Relaxed structures from a DFT study of randomly placed Si atoms on Pt sites in Pt2Si (I4/mmm); 6.1 per 100 lattice sites, or 9% of the Pt sites

They can include metastable forms, forms that only their symmetry keeps from distorting, and reference structures, such as a clean host or a free molecule. Many lattices were held, and may come from another functional. Learned potentials proposed many of the starting structures, and made any amorphous part.

A periodic cell (120 Pt and 78 Si atoms), relaxed in PBEsol with the lattice free:
198
Lattice="11.7756 -7.8731 0.03 -5.8849 -9.8023 -8.9195 3.9182 7.9088 -11.9618" pbc="T T T"
Pt 5.901 -7.836 -19.358
Pt 3.84 -5.971 -19.411
Pt 1.945 -3.872 -19.378
Pt 9.874 -7.869 -19.329
Si -0.023 -1.967 -19.159
Si 7.872 -7.845 -17.889
Si 7.813 -3.882 -17.875
Si 0.022 0.184 -17.862
Si 3.95 -7.86 -17.823
Si 0.028 -4.128 -17.818
Si 3.887 -4.043 -17.789
Pt 0.043 -1.935 -16.553
Pt 2.087 0.099 -16.52
Pt 7.889 -9.798 -16.365
Pt 1.9 -7.921 -16.378
Pt 5.92 -7.858 -16.358
Pt 9.835 -7.829 -16.375
Pt 7.859 -5.873 -16.389
Pt 5.892 -3.918 -16.373
Pt 9.776 -3.871 -16.361
Pt 7.8 -1.885 -16.401
Pt 3.907 -9.798 -16.325
Pt 3.917 -5.941 -16.312
Pt 11.788 -5.835 -16.331
Pt 1.954 -3.954 -16.31
Pt -1.906 -3.926 -16.321
Pt 3.906 -2.008 -16.316
Pt 0.024 -5.924 -16.241
Si 5.892 -9.843 -14.892
Si 9.871 -9.805 -14.898
Si -1.988 -5.947 -14.894
Si 5.921 -5.871 -14.883
Si 9.787 -5.858 -14.887
Si 1.924 -1.903 -14.929
Si 5.873 -1.878 -14.924
Si 9.786 -1.88 -14.918
Si 2.013 2.007 -14.938
Si 5.829 1.991 -14.918
Si 1.932 -9.765 -14.758
Si 1.965 -5.919 -14.812
Pt 7.832 -1.89 -13.452
Pt 1.954 0.051 -13.475
Pt 1.953 3.993 -13.49
Pt 5.834 4.009 -13.548
Pt 7.882 -13.768 -13.374
Pt 5.909 -11.771 -13.39
Pt 3.948 -9.798 -13.363
Pt 7.876 -9.836 -13.437
Pt 5.898 -7.845 -13.423
Pt 9.828 -7.833 -13.432
Pt 3.952 -5.858 -13.382
Pt 11.779 -5.854 -13.437
Pt -1.949 -3.922 -13.383
Pt 1.947 -3.912 -13.386
Pt 5.899 -3.878 -13.446
Pt 9.816 -3.866 -13.443
Pt 0.006 -1.938 -13.441
Pt 3.911 -1.924 -13.411
Pt 11.77 -1.901 -13.441
Pt 5.86 0.057 -13.435
Pt 9.787 0.073 -13.426
Pt 3.909 2.028 -13.417
Pt 7.816 2.059 -13.38
Pt 1.986 -7.819 -13.309
Pt -0.071 -5.944 -13.318
Pt 7.855 -5.86 -13.34
Pt -0.039 -9.713 -13.247
Si -1.93 -7.847 -13.189
Si 7.835 4.148 -12.104
Si 7.836 -7.902 -11.989
Si 11.782 -3.858 -11.978
Si 7.908 -3.828 -11.961
Si 0.023 0.052 -11.964
Si 3.887 0.053 -11.965
Si 11.755 0.064 -11.976
Si 3.874 4.021 -11.96
Si 3.967 -11.757 -11.862
Si 7.868 -11.77 -11.878
Si -4.06 -7.769 -11.863
Si 3.991 -7.837 -11.883
Si -0.007 -3.894 -11.897
Si 3.943 -3.857 -11.931
Si 7.819 0.059 -11.926
Si 0.116 -7.816 -11.733
Si 7.88 2.12 -10.593
Pt 5.918 3.945 -10.643
Pt -1.985 -7.814 -10.499
Pt 9.763 -7.725 -10.523
Pt 3.97 -5.842 -10.465
Pt 11.795 -5.817 -10.496
Pt 5.966 -3.975 -10.523
Pt 0.022 -1.896 -10.466
Pt 3.946 1.987 -10.482
Pt 1.923 4.075 -10.468
Pt 4.015 6.007 -10.456
Pt 3.93 -13.706 -10.358
Pt 7.84 -13.698 -10.358
Pt 1.993 -11.751 -10.377
Pt 5.909 -11.747 -10.36
Pt 3.998 -9.775 -10.392
Pt 7.845 -9.776 -10.414
Pt 5.977 -7.755 -10.384
Si 7.801 -5.87 -10.4
Pt 0.048 -5.82 -10.356
Pt 2.011 -3.847 -10.434
Pt 9.862 -3.817 -10.439
Pt 4.006 -1.856 -10.429
Pt 7.809 -1.887 -10.433
Pt 9.836 0.003 -10.415
Pt 13.692 -0.049 -10.44
Pt 1.96 0.057 -10.43
Pt 5.847 -15.665 -10.314
Pt 0 -9.813 -10.256
Pt 2.038 -7.81 -10.331
Pt -1.955 -3.847 -10.329
Si 11.784 -1.894 -10.293
Si 5.872 -0.097 -10.294
Si 5.933 2.123 -9.054
Si -2.207 -9.75 -8.954
Si 9.816 -9.59 -9.014
Si 9.888 -5.819 -8.999
Si 1.968 2.033 -8.997
Si 1.96 -13.762 -8.886
Si 2.097 -9.759 -8.896
Si 5.912 -9.757 -8.864
Si -1.944 -5.876 -8.944
Si 2.067 -5.797 -8.947
Si 5.823 -5.819 -8.87
Si 5.912 -2.2 -8.902
Si 1.995 -1.909 -8.928
Si 9.666 -1.943 -8.858
Si 13.881 -1.949 -8.876
Si 5.887 -13.715 -8.839
Si -0.065 -10.358 -7.809
Si -2.054 -3.8 -7.589
Pt 11.776 -1.95 -7.566
Si 5.926 0.029 -7.62
Pt 3.993 1.938 -7.564
Pt -2.035 -7.78 -7.453
Pt 11.782 -5.865 -7.452
Si 7.886 -5.845 -7.475
Pt 1.918 -3.916 -7.455
Pt -0.05 -1.915 -7.537
Pt 1.976 0.06 -7.458
Pt 1.968 3.945 -7.478
Pt 3.929 -13.752 -7.381
Pt 7.862 -13.624 -7.393
Pt 1.872 -11.81 -7.423
Pt 5.873 -11.727 -7.374
Pt 7.933 -9.847 -7.392
Pt 5.938 -7.799 -7.388
Pt 1.934 -7.722 -7.424
Pt 9.748 -7.736 -7.428
Si -0.001 -6.117 -7.351
Pt 3.946 -5.826 -7.363
Pt 9.745 -3.95 -7.434
Pt 3.977 -1.883 -7.442
Pt 3.912 -9.793 -7.349
Pt 5.944 -3.955 -7.278
Pt 7.77 -1.887 -7.327
Si -0.043 -8.578 -6.313
Si -0.084 -3.884 -6.077
Si 11.768 -3.891 -5.98
Si -0.007 0.027 -6.008
Si 3.979 0.084 -5.974
Si 7.844 -7.854 -5.892
Si 3.89 -7.816 -5.922
Si 3.864 -3.869 -5.919
Si 7.806 -11.771 -5.838
Si 7.881 -3.868 -5.842
Si -0.02 -6.079 -4.796
Pt 1.811 -7.797 -4.536
Pt 7.84 -5.872 -4.465
Pt 11.767 -5.876 -4.492
Pt -1.932 -3.961 -4.486
Pt 1.836 -3.991 -4.504
Pt -0.032 -1.937 -4.542
Pt 3.913 -1.909 -4.506
Pt 1.998 0.099 -4.517
Pt 7.838 -9.8 -4.422
Pt 5.851 -7.826 -4.44
Pt 9.812 -7.832 -4.448
Pt 3.859 -5.875 -4.414
Pt 5.853 -3.912 -4.408
Pt 9.837 -3.916 -4.427
Pt 7.854 -1.935 -4.386
Si 1.907 -1.951 -3.092
Si 9.818 -9.817 -2.981
Si 9.83 -5.867 -2.954
Si 5.892 -1.926 -2.957
Si 5.85 -5.888 -2.95
Pt 3.866 -1.894 -1.611
Pt 1.874 0.02 -1.606
Pt 9.799 -7.847 -1.485
Pt 7.847 -5.873 -1.497
Pt 5.897 -3.895 -1.508
Pt -0.027 -1.952 -1.529
Si 11.759 -7.874 0.001

A periodic cell (120 Pt and 78 Si atoms), relaxed in PBEsol with the lattice free:
198
Lattice="-10.0975 10.1045 -2.8086 5.9364 10.0283 8.558 8.037 3.9394 -11.4141" pbc="T T T"
Si 4.164 8.034 -11.496
Si -0.048 12.14 -11.316
Si -0.066 16.001 -11.343
Pt 8.017 5.954 -9.963
Pt 6.033 7.955 -9.964
Pt 4.132 10.02 -10.025
Pt -0.145 10.072 -10.037
Pt 3.966 6.029 -9.922
Pt 2.007 11.917 -9.923
Pt -2.081 12.152 -9.907
Pt 4.031 13.975 -9.865
Pt 1.904 15.935 -9.887
Si -0.067 14.073 -9.722
Si 1.961 9.406 -9.009
Si 6.025 5.981 -8.502
Si 6.026 9.981 -8.527
Si -2.059 10.114 -8.526
Si 1.907 18.004 -8.51
Si 1.966 5.931 -8.412
Si 2.023 13.926 -8.37
Si -2.2 14.052 -8.384
Si 6.013 14.296 -8.309
Si 2.085 11.49 -7.554
Pt 8.006 9.944 -7.154
Pt 0.075 9.99 -7.247
Pt 3.931 9.993 -7.181
Pt 5.899 12.087 -7.213
Pt 1.961 20.043 -7.161
Pt 5.979 3.969 -7.079
Pt 8.042 5.906 -7.077
Pt 4.012 5.976 -7.054
Pt 1.977 7.942 -7.058
Pt 10.016 7.913 -7.114
Pt 5.975 7.981 -7.082
Pt -2.047 8.09 -7.14
Pt -4.049 10.078 -7.062
Pt -0.126 14.162 -7.135
Pt 3.943 17.96 -7.063
Pt -6.067 12.041 -7.013
Pt -1.966 12.027 -6.98
Pt -4.136 14.059 -6.987
Pt 3.975 14.16 -6.984
Pt -2.166 16.125 -7.038
Pt 1.849 16.079 -7.043
Pt -0.122 18.157 -7.041
Si 5.771 16.199 -6.863
Si 0.393 12.105 -5.986
Si 7.825 11.969 -5.806
Si 3.945 8.012 -5.663
Si 7.981 7.96 -5.69
Si -0.039 8.053 -5.701
Si 3.889 12.042 -5.73
Si 7.928 16.074 -5.676
Si 3.865 20.076 -5.673
Si 4.012 3.956 -5.628
Si -4.066 8.041 -5.642
Si -3.994 12.051 -5.558
Si -0.167 16.13 -5.589
Si 3.711 16.051 -5.496
Si 9.951 12.427 -4.626
Si -0.13 18.507 -4.579
Si -1.674 12.053 -4.474
Pt -0.093 5.985 -4.251
Pt -2.046 8.089 -4.32
Pt 3.937 10.014 -4.276
Pt 7.902 9.986 -4.343
Pt -8.099 10.063 -4.259
Pt -0.047 10.133 -4.347
Pt 5.925 12.013 -4.285
Pt 11.9 13.944 -4.296
Pt -0.104 13.98 -4.255
Pt 8.004 13.978 -4.299
Pt 9.94 16.038 -4.289
Pt 5.855 16.055 -4.301
Pt 1.768 20.125 -4.312
Pt 5.86 20.107 -4.26
Pt 2.011 3.966 -4.214
Pt 3.938 5.986 -4.219
Pt 1.924 8.021 -4.213
Pt 5.914 7.974 -4.242
Pt -4.109 10.044 -4.226
Pt -6.118 12.051 -4.205
Pt 1.991 12.058 -4.19
Pt -4.161 14.045 -4.189
Pt 3.934 14.016 -4.172
Pt -2.146 16.035 -4.202
Pt 1.782 16.065 -4.152
Pt 7.894 18.036 -4.195
Pt 3.778 18.123 -4.236
Pt 3.866 22.094 -4.232
Si 9.981 10.534 -3.228
Si 5.975 10.004 -2.859
Si -2.071 10.121 -2.892
Si 13.951 13.975 -2.855
Si -1.999 18.067 -2.879
Si 5.773 18.1 -2.88
Si 1.984 1.953 -2.835
Si 1.931 6.018 -2.821
Si 5.946 5.974 -2.787
Si -2.069 6.168 -2.825
Si 1.901 10.039 -2.832
Si -6.101 10.055 -2.799
Si -2.122 14.004 -2.845
Si 1.911 14.046 -2.77
Si 5.961 14.031 -2.847
Si -6.116 14.062 -2.786
Si 9.96 14.088 -2.751
Si 1.703 18.112 -2.843
Si 1.876 22.08 -2.783
Si 7.953 17.515 -1.787
Pt -1.975 4.036 -1.597
Pt 8.051 9.992 -1.505
Pt -0.022 1.978 -1.425
Pt 1.976 3.984 -1.402
Pt -0.05 6.03 -1.409
Pt 3.926 6.014 -1.392
Pt -4.052 6.098 -1.429
Pt 1.911 8.042 -1.384
Pt 5.987 8.003 -1.41
Pt -6.098 8.097 -1.354
Pt -2.073 8.116 -1.425
Pt 3.943 9.988 -1.448
Pt -8.113 10.122 -1.398
Pt -4.074 10.085 -1.388
Pt -0.089 10.054 -1.402
Pt 5.951 12.004 -1.435
Pt -6.086 12.053 -1.354
Pt -2.085 12.055 -1.405
Pt -4.1 14.039 -1.357
Pt -0.105 14.035 -1.371
Pt 7.927 14.006 -1.393
Pt 11.975 14.02 -1.376
Pt -2.109 16.036 -1.382
Pt 1.852 16.071 -1.377
Pt 5.96 16.067 -1.442
Pt 3.81 18.116 -1.431
Pt 1.838 20.086 -1.375
Pt 1.911 12.03 -1.339
Pt 9.964 12.073 -1.345
Pt 3.936 14.06 -1.314
Pt -0.164 18.055 -1.295
Si -0.041 3.995 -0.007
Si -0.138 8.008 0.044
Si 3.968 7.983 -0.001
Si -4.064 8.097 0.017
Si 3.928 11.946 -0.021
Si 7.951 11.952 0.003
Si -4.085 16.054 0.038
Si 3.886 16.171 -0.048
Si -4.105 12.03 0.091
Si -0.076 12.031 0.081
Si -0.109 16.029 0.084
Si -0.132 20.069 0.085
Si 4.184 14.051 1.263
Pt 2.004 3.952 1.437
Pt -0.028 5.984 1.428
Pt 3.998 5.969 1.43
Pt 1.944 7.94 1.417
Pt 6.013 7.966 1.403
Pt 3.975 9.961 1.394
Pt 7.968 9.971 1.411
Pt 5.923 12.028 1.41
Pt 5.835 16.009 1.442
Pt -6.105 16.069 1.438
Pt 1.925 16.104 1.444
Pt -4.085 18.08 1.428
Pt -0.178 9.967 1.471
Pt 1.96 11.977 1.526
Pt 9.964 11.971 1.508
Pt -2.083 12.112 1.465
Pt 7.992 13.954 1.461
Pt -4.114 14.064 1.489
Pt -2.084 16.066 1.482
Pt -0.126 18.093 1.542
Pt -2.146 20.093 1.463
Si -2.15 8.279 1.648
Pt -0.008 14.035 1.561
Si 2.242 14.086 2.729
Si 1.943 9.893 2.764
Si 5.971 10.008 2.836
Si 1.968 5.959 2.853
Si 6.047 14.021 2.872
Si -2.075 14.079 2.896
Si -2.133 18.065 2.921
Pt 3.926 10.016 4.204
Si 1.902 12.028 4.157
Si 0.08 14.115 4.22
Pt 1.977 7.986 4.32
Pt 0.101 10.153 4.299
Pt 5.907 12.031 4.287
Pt -2.127 16.039 4.339
Pt 1.876 15.983 4.288
Pt -4.134 18.133 4.321
Si 4.085 14.051 4.365
Pt -0.16 18.056 4.364
Si 4.062 7.993 5.641
Si 3.866 11.961 5.686
Si -0.144 16.094 5.781

A periodic cell (120 Pt and 78 Si atoms), relaxed in PBEsol with the lattice free:
198
Lattice="14.0657 -2.008 2.8321 -2.0068 -14.0282 -2.8265 2.0394 2.0312 -14.2872" pbc="T T T"
Pt 2.058 -12.072 -15.677
Pt 6.093 -12.042 -15.669
Pt 4.009 -10.049 -15.676
Pt 2.065 -8.001 -15.638
Si 6.573 -6.016 -14.573
Si 2.052 -2.021 -14.31
Si 2.032 -10.01 -14.217
Si 6.025 -10.034 -14.238
Si 2.179 -5.997 -14.22
Si 10.071 -9.474 -13.828
Si 4.453 -6.018 -13.126
Pt 6.098 -4.079 -12.956
Pt 10.071 -11.924 -12.866
Pt 14.156 -8.015 -12.88
Pt 12.05 -6.001 -12.865
Pt 2.074 -3.962 -12.855
Pt 10.095 -3.96 -12.882
Pt 4.1 -2.027 -12.887
Pt 2.054 -0.024 -12.877
Pt 6.085 -0.016 -12.87
Pt 14.15 -12.077 -12.817
Pt 2.047 -12.034 -12.848
Pt 6.009 -12.042 -12.806
Pt 4.037 -10.012 -12.815
Pt 7.97 -10.014 -12.772
Pt 2.034 -8.011 -12.814
Pt 6.007 -7.938 -12.841
Pt 8.153 -1.939 -12.836
Pt -0.024 -10.029 -12.749
Pt 12.182 -10.03 -12.72
Pt 8.154 -6.017 -12.744
Si 10.083 -7.49 -12.578
Si 4.075 -4.091 -11.492
Si 12.123 -3.961 -11.487
Si 12.098 0.078 -11.48
Si 0.07 -12.111 -11.431
Si 4.037 -12.024 -11.384
Si 8.061 -12.017 -11.411
Si 12.098 -12.027 -11.408
Si 4.027 -7.955 -11.421
Si 7.947 -8.039 -11.352
Si 12.202 -8.017 -11.389
Si 8.06 -3.971 -11.441
Si 4.065 -0.039 -11.448
Si 8.038 0.014 -11.397
Si 0.091 -7.674 -11.329
Pt 10.08 -7.972 -10.1
Pt 14.179 -7.922 -10.076
Pt 12.088 -14.053 -10.049
Pt 2.048 -12.037 -9.992
Pt 6.059 -12.038 -9.967
Pt 10.082 -12.01 -10.01
Pt 4.018 -10.038 -9.958
Pt 2.078 -8.015 -9.982
Pt 4.058 -5.973 -9.977
Pt 12.109 -5.962 -10.014
Pt 2.038 -4.04 -10.013
Pt 6.068 -4.003 -10.006
Pt 10.095 -3.978 -10.028
Pt 14.085 -3.978 -10.033
Pt 4.071 -2.039 -10.034
Pt 8.076 -1.998 -9.99
Pt 12.077 -1.955 -10.038
Pt 2.054 -0.034 -10.037
Pt 6.038 -0.019 -9.99
Pt 10.071 0.04 -10.049
Pt 14.108 0.013 -10.037
Pt 8.031 -10.025 -9.945
Pt 12.104 -9.988 -9.928
Pt 6.004 -8.011 -9.947
Pt 8.061 -5.983 -9.949
Si 1.255 -10.026 -8.884
Si 10.098 -14.028 -8.568
Si 10.067 -10.004 -8.58
Si 2.011 -6.057 -8.581
Si 10.115 -5.991 -8.599
Si 14.124 -6.032 -8.58
Si 2.064 -2.018 -8.595
Si 6.07 -2.021 -8.572
Si 10.106 -1.966 -8.607
Si 14.094 -2.012 -8.628
Si 5.949 -10.034 -8.487
Si 6.037 -5.992 -8.535
Si 3.512 -10.01 -7.55
Si 13.514 -11.9 -7.539
Pt 8.097 -14.085 -7.157
Pt 12.107 -13.948 -7.213
Pt 10.018 -12.023 -7.155
Pt 1.995 -11.93 -7.174
Pt 8.028 -10.034 -7.153
Pt 1.939 -8.127 -7.201
Pt 10.033 -7.998 -7.225
Pt -0.068 -6.048 -7.185
Pt 8.102 -5.983 -7.173
Pt 2.049 -4.026 -7.184
Pt 10.172 -3.985 -7.192
Pt 14.114 -4.017 -7.168
Pt 4.061 -2.004 -7.164
Pt 8.122 -1.989 -7.167
Pt 12.118 -1.993 -7.164
Pt 10.102 0.01 -7.161
Pt 4.051 -13.967 -7.112
Pt 6.066 -12.04 -7.12
Pt 12.039 -9.976 -7.074
Pt 6.005 -8.018 -7.133
Pt 4.014 -6.071 -7.14
Pt 12.124 -6.074 -7.135
Pt 6.089 -3.971 -7.085
Pt 2.068 0.002 -7.13
Pt 6.08 -0.022 -7.144
Pt -0.201 -10.099 -6.958
Si 13.756 -7.954 -6.829
Si 4.032 -11.866 -5.78
Si 3.981 -8.167 -5.776
Si 8.021 -8.033 -5.813
Si 3.982 -4.086 -5.75
Si 0.127 -4.03 -5.759
Si 8.234 -4.038 -5.769
Si 8.049 -12.035 -5.709
Si -0.033 -8.025 -5.692
Si 12.154 -4.006 -5.728
Si 4.058 0.017 -5.699
Si 8.082 0.003 -5.714
Si 0.055 -12.091 -5.634
Si 11.944 -12.031 -5.61
Si 11.647 -7.944 -5.426
Si 6.122 -3.517 -4.624
Pt 3.959 -6.104 -4.367
Pt 8.245 -6.105 -4.38
Pt 7.996 -14.046 -4.31
Pt 2.033 -12.019 -4.25
Pt 6.043 -11.984 -4.27
Pt 8.051 -9.986 -4.296
Pt 1.964 -8.1 -4.305
Pt 6.044 -7.965 -4.294
Pt -0.027 -6.001 -4.274
Pt 2.05 -4.026 -4.273
Pt 10.147 -3.987 -4.303
Pt 14.174 -3.957 -4.289
Pt 4.15 -2.043 -4.311
Pt 8.055 -2.01 -4.313
Pt 12.157 -2.001 -4.287
Pt 2.064 -0.017 -4.267
Pt 4.03 -13.939 -4.245
Pt 9.991 -12.144 -4.204
Pt -0.023 -10.087 -4.175
Pt 4.02 -10.022 -4.226
Pt 11.901 -10.02 -4.187
Pt 12.17 -5.916 -4.234
Si 11.89 -13.986 -4.034
Si 9.78 -8.227 -3.953
Si 6.067 -5.471 -3.34
Si 2.038 -6.082 -2.879
Si 2.043 -2.023 -2.894
Si 10.1 -2.014 -2.863
Si 2.042 -14.043 -2.816
Si 6.064 -13.965 -2.83
Si 2.016 -10.03 -2.792
Si 5.984 -10.012 -2.816
Si 10.166 -5.987 -2.822
Si 6.083 -1.877 -2.763
Si 14.141 -1.887 -2.834
Si 9.996 -10.312 -2.651
Si 9.737 -14.089 -2.64
Si 6.193 -7.569 -1.927
Pt 4.178 -5.984 -1.583
Pt 8.001 -5.955 -1.605
Pt 12.027 -14.084 -1.464
Pt 10.04 -8.101 -1.471
Si 12.2 -6.07 -1.453
Pt 14.068 -4.039 -1.47
Pt 4.007 -10.11 -1.365
Pt 12.061 -10.114 -1.392
Pt 7.949 -10.016 -1.444
Pt 2.148 -8.015 -1.373
Pt 0.056 -6.058 -1.428
Pt 2.065 -4.055 -1.444
Pt 10.084 -3.988 -1.444
Pt 6.053 -3.915 -1.434
Pt 0.058 -2.062 -1.441
Pt 4.023 -2.005 -1.429
Pt 8.057 -1.971 -1.361
Pt 12.12 -1.943 -1.42
Pt 2.033 -0.042 -1.402
Pt 6.066 -12.05 -1.322
Pt 9.907 -12.173 -1.17
Si 7.883 -13.676 -1.029
Si 7.965 -7.91 -0.164
Si 8.065 -4.075 -0.076
Si 12.041 -8.09 0.002
Si 4.086 -4.071 -0.016
Si 12.078 -4.005 -0.031
Si 0.023 -0.042 -0.006
Si 12.062 -12.106 0.054
Pt 12.091 -6.046 1.342
Pt 10.028 -3.978 1.396
Pt 12.088 -2.079 1.436
Si 8.016 -2.032 1.382
